Relaxed crystal structures

Co3S8 (R-3), relaxed in r2SCAN:
{"group": "R-3", "cell": {"a": 7.789, "c": 9.412}, "sites": [["Co", "9d", 0.5, 0, 0.5], ["S", "6c", 0, 0, 0.1138], ["S", "18f", 0.021, 0.2656, 0.3683]]}

Fe3Se8 (R-3), relaxed in r2SCAN:
{"group": "R-3", "cell": {"a": 8.701, "c": 10.538}, "sites": [["Fe", "9d", 0.5, 0, 0.5], ["Se", "6c", 0, 0, 0.1152], ["Se", "18f", 0.0179, 0.265, 0.3684]]}

Co3Se8 (R-3), relaxed in r2SCAN:
{"group": "R-3", "cell": {"a": 8.32, "c": 9.986}, "sites": [["Co", "9d", 0.5, 0, 0.5], ["Se", "6c", 0, 0, 0.123], ["Se", "18f", 0.0088, 0.2601, 0.3715]]}

Se (P3121), relaxed in r2SCAN:
{"group": "P3_121", "cell": {"a": 4.507, "c": 4.991}, "sites": [["Se", "3a", 0.217, 0, "1/3"]]}

La8Co3 (R-3), relaxed in r2SCAN:
{"group": "R-3", "cell": {"a": 9.972, "c": 11.733}, "sites": [["La", "6c", 0, 0, 0.1767], ["La", "18f", 0.0374, 0.433, 0.2744], ["Co", "9d", 0.5, 0, 0.5]]}
